Relaxed surfaces of InPd5Si (P4/mmm)

Miller indices refer to the conventional cell with roughly a = 4.0 Å, c = 6.8 Å. A slab's termination, or an adsorbate's site, needn't be the most stable one. Unless it was free, the lattice is the bulk crystal's, which may come from another functional.

A (112) slab with H added as an adsorbate (HIn4Pd20Si4), relaxed in RPBE with the first 14 atoms held:
29
Lattice="5.7135 0 0 0 9.0932 0 0 0 21.4322" pbc="T T F"
Pd 1.43 2.937 5.969
Pd 4.284 2.937 5.969
In 0 5.546 6.098
Pd 2.857 5.497 6.159
Si 0 0.986 6.308
Pd 1.428 8.089 6.355
Pd 4.286 8.089 6.355
Pd 1.455 1.17 8.216
Pd 4.259 1.17 8.216
Pd 0 3.691 8.304
In 2.857 3.73 8.346
Si 2.857 8.247 8.366
Pd 1.423 6.252 8.548
Pd 4.291 6.252 8.548
Pd 1.433 8.462 10.396
Pd 4.28 8.462 10.396
In 0 1.886 10.603
Pd 2.857 1.937 10.626
Si 0 6.471 10.567
Pd 1.403 4.448 10.718
Pd 4.31 4.448 10.718
Si 2.857 4.642 12.62
Pd 1.421 6.628 12.573
Pd 4.292 6.628 12.573
In 2.857 0.071 12.843
Pd 0 0.171 12.869
Pd 1.421 2.684 13.001
Pd 4.292 2.684 13.001
H 0 1.729 13.808

A (112) slab with H added as an adsorbate (HIn4Pd20Si4), relaxed in RPBE with the first 14 atoms held:
29
Lattice="5.7135 0 0 0 9.0932 0 0 0 21.4322" pbc="T T F"
Pd 1.43 2.937 5.969
Pd 4.284 2.937 5.969
In 0 5.546 6.098
Pd 2.857 5.497 6.159
Si 0 0.986 6.308
Pd 1.428 8.089 6.355
Pd 4.286 8.089 6.355
Pd 1.455 1.17 8.216
Pd 4.259 1.17 8.216
Pd 0 3.691 8.304
In 2.857 3.73 8.346
Si 2.857 8.247 8.366
Pd 1.423 6.252 8.548
Pd 4.291 6.252 8.548
Pd 1.44 8.456 10.392
Pd 4.274 8.456 10.392
In 0 1.894 10.597
Pd 2.857 1.928 10.628
Si 0 6.455 10.551
Pd 1.406 4.46 10.731
Pd 4.307 4.46 10.731
Si 2.857 4.628 12.648
Pd 1.428 6.631 12.603
Pd 4.285 6.631 12.603
Pd 0 0.127 12.876
In 2.857 0.1 12.857
Pd 1.424 2.674 12.968
Pd 4.29 2.674 12.968
H 0 7.498 13.413

A (112) slab with S added as an adsorbate (In4Pd20SSi4), relaxed in RPBE with the first 14 atoms held:
29
Lattice="5.7135 0 0 0 9.0932 0 0 0 21.4322" pbc="T T F"
Pd 1.43 2.937 5.969
Pd 4.284 2.937 5.969
In 0 5.546 6.098
Pd 2.857 5.497 6.159
Si 0 0.986 6.308
Pd 1.428 8.089 6.355
Pd 4.286 8.089 6.355
Pd 1.455 1.17 8.216
Pd 4.259 1.17 8.216
Pd 0 3.691 8.304
In 2.857 3.73 8.346
Si 2.857 8.247 8.366
Pd 1.423 6.252 8.548
Pd 4.291 6.252 8.548
Pd 1.427 8.466 10.397
Pd 4.286 8.466 10.397
In 0 1.882 10.613
Pd 2.856 1.943 10.643
Si 0 6.462 10.556
Pd 1.412 4.433 10.723
Pd 4.301 4.433 10.723
Si 2.856 4.673 12.646
Pd 1.414 6.629 12.577
Pd 4.298 6.629 12.576
In 2.856 0.003 12.814
Pd 5.713 0.145 12.959
Pd 1.456 2.699 13.032
Pd 4.257 2.698 13.032
S 0 1.818 14.63

A (112) slab with S added as an adsorbate (In4Pd20SSi4), relaxed in RPBE with the first 14 atoms held:
29
Lattice="5.7135 0 0 0 9.0932 0 0 0 21.4322" pbc="T T F"
Pd 1.43 2.937 5.969
Pd 4.284 2.937 5.969
In 0 5.546 6.098
Pd 2.857 5.497 6.159
Si 0 0.986 6.308
Pd 1.428 8.089 6.355
Pd 4.286 8.089 6.355
Pd 1.455 1.17 8.216
Pd 4.259 1.17 8.216
Pd 0 3.691 8.304
In 2.857 3.73 8.346
Si 2.857 8.247 8.366
Pd 1.423 6.252 8.548
Pd 4.291 6.252 8.548
Pd 1.432 8.467 10.367
Pd 4.281 8.467 10.367
In 0 1.91 10.558
Pd 2.857 1.947 10.596
Si 0 6.485 10.59
Pd 1.41 4.467 10.77
Pd 4.304 4.467 10.77
Pd 1.446 6.713 12.598
Pd 4.268 6.713 12.598
Pd 0 0.09 12.731
Si 2.857 4.463 12.707
In 2.857 0.091 12.817
Pd 1.419 2.555 12.938
Pd 4.295 2.555 12.938
S 2.857 5.722 14.418
